Relaxed structures: Zn0.0625Cd0.9375Se/Cd0.5Mg0.5Se0.5Te0.5 on Zn0.125Cd0.875Se(001)

Each layer is strained to the substrate's lattice, and an alloy is one quasirandom cell.

Bulk Cd0.5Mg0.5Se0.5Te0.5, strained in its (001) plane (8 Cd, 8 Mg, 8 Se and 8 Te atoms), relaxed in r2SCAN+rVV10:
32
Lattice="8.5659 0 0 0 8.5659 0 0 0 13.0165" pbc="T T T"
Mg 4.169 4.285 0.662
Mg 0.116 4.403 0.814
Mg 4.283 8.565 0.779
Cd 8.556 8.503 0.902
Se 2.192 4.33 2.29
Te 6.383 4.266 2.33
Se 2.228 8.54 2.324
Se 6.328 8.547 2.352
Cd 2.158 2.16 3.833
Mg 6.397 1.998 3.897
Cd 2.247 6.427 3.93
Cd 6.332 6.486 4.036
Te 4.29 2.146 5.641
Te 8.553 2.11 5.589
Te 0.043 6.469 5.648
Se 4.25 6.425 5.667
Mg 4.284 4.406 7.21
Cd 4.22 8.485 7.333
Cd 8.541 4.267 7.36
Cd 0.105 0.035 7.463
Te 2.214 4.244 9.017
Te 6.331 4.337 9.052
Te 6.402 8.546 9.088
Se 2.203 8.559 9.06
Mg 2.283 1.998 10.626
Mg 6.282 2.17 10.738
Cd 2.14 6.476 10.697
Mg 6.407 6.428 10.849
Te 0.038 2.162 12.223
Se 4.243 2.105 12.285
Se 8.553 6.417 12.267
Se 4.283 6.46 12.303

A superlattice of the two layers (34 Cd, 12 Mg, 36 Se, 12 Te and 2 Zn atoms), relaxed in r2SCAN:
96
Lattice="8.5659 0 0 0 8.5659 0 0 0 37.883" pbc="T T T"
Cd 4.285 4.344 0.694
Cd 8.562 4.269 0.733
Cd 4.271 8.519 0.712
Zn 0.023 0 0.774
Se 2.048 8.559 2.188
Se 6.528 8.557 2.157
Se 2.156 4.29 2.264
Se 6.41 4.296 2.268
Cd 2.14 2.121 3.774
Cd 6.431 2.112 3.762
Cd 2.126 6.445 3.791
Cd 6.444 6.458 3.786
Se 4.288 2.135 5.325
Se 8.565 2.143 5.33
Se 4.286 6.431 5.328
Se 0 6.424 5.356
Cd 0.001 0.009 6.886
Cd 4.283 0.001 6.887
Cd 0 4.276 6.896
Cd 4.284 4.282 6.896
Se 2.139 0.001 8.433
Se 6.427 0.001 8.432
Se 2.132 4.282 8.463
Se 6.434 4.282 8.462
Cd 2.109 2.125 10.005
Cd 6.454 2.126 10.001
Cd 2.109 6.442 10.004
Cd 6.454 6.441 10.001
Se 4.284 2.143 11.504
Se 4.284 6.424 11.508
Se 8.562 2.032 11.611
Se 8.562 6.535 11.612
Zn 8.555 0.001 13.032
Cd 4.281 4.281 13.045
Cd 8.565 4.283 13.037
Cd 4.292 0.003 13.05
Se 2.023 0.006 14.444
Se 6.542 0.009 14.48
Se 2.14 4.278 14.585
Se 6.423 4.278 14.586
Cd 2.108 2.09 16.078
Cd 6.456 2.113 16.106
Cd 2.126 6.476 16.056
Cd 6.435 6.457 16.079
Se 4.269 2.097 17.625
Se 0.009 6.409 17.641
Se 4.27 6.47 17.621
Se 0.013 2.167 17.687
Mg 4.193 4.284 18.983
Mg 0.099 4.311 19.093
Mg 4.282 8.565 19.111
Cd 8.559 8.551 19.207
Se 2.181 4.311 20.57
Te 6.394 4.257 20.645
Se 2.223 8.553 20.636
Se 6.334 8.559 20.66
Mg 6.395 2 22.21
Cd 2.166 2.168 22.152
Cd 2.225 6.414 22.215
Cd 6.34 6.486 22.334
Te 8.55 2.107 23.899
Te 4.298 2.159 23.958
Se 4.242 6.434 23.952
Te 0.041 6.468 23.961
Mg 4.289 4.43 25.508
Cd 4.22 8.488 25.637
Cd 8.536 4.263 25.672
Cd 0.1 0.037 25.778
Te 2.223 4.248 27.313
Se 2.205 0.002 27.372
Te 6.322 4.332 27.362
Te 6.395 8.536 27.407
Mg 2.291 2.012 28.928
Mg 6.273 2.165 29.045
Cd 2.154 6.475 29
Mg 6.407 6.415 29.164
Te 0.039 2.175 30.513
Se 4.24 2.11 30.601
Se 4.289 6.447 30.625
Se 8.558 6.412 30.558
Mg 4.169 4.281 32.017
Mg 0.125 4.411 32.125
Mg 4.278 8.562 32.102
Cd 8.55 8.506 32.193
Se 2.174 4.33 33.631
Te 6.408 4.269 33.646
Se 2.214 8.532 33.628
Se 6.332 8.547 33.657
Mg 6.45 1.998 35.192
Cd 2.111 2.139 35.151
Cd 2.233 6.441 35.269
Cd 6.333 6.485 35.351
Te 4.305 2.141 36.873
Te 8.546 2.02 36.972
Se 4.257 6.437 36.967
Te 0.025 6.534 37.001
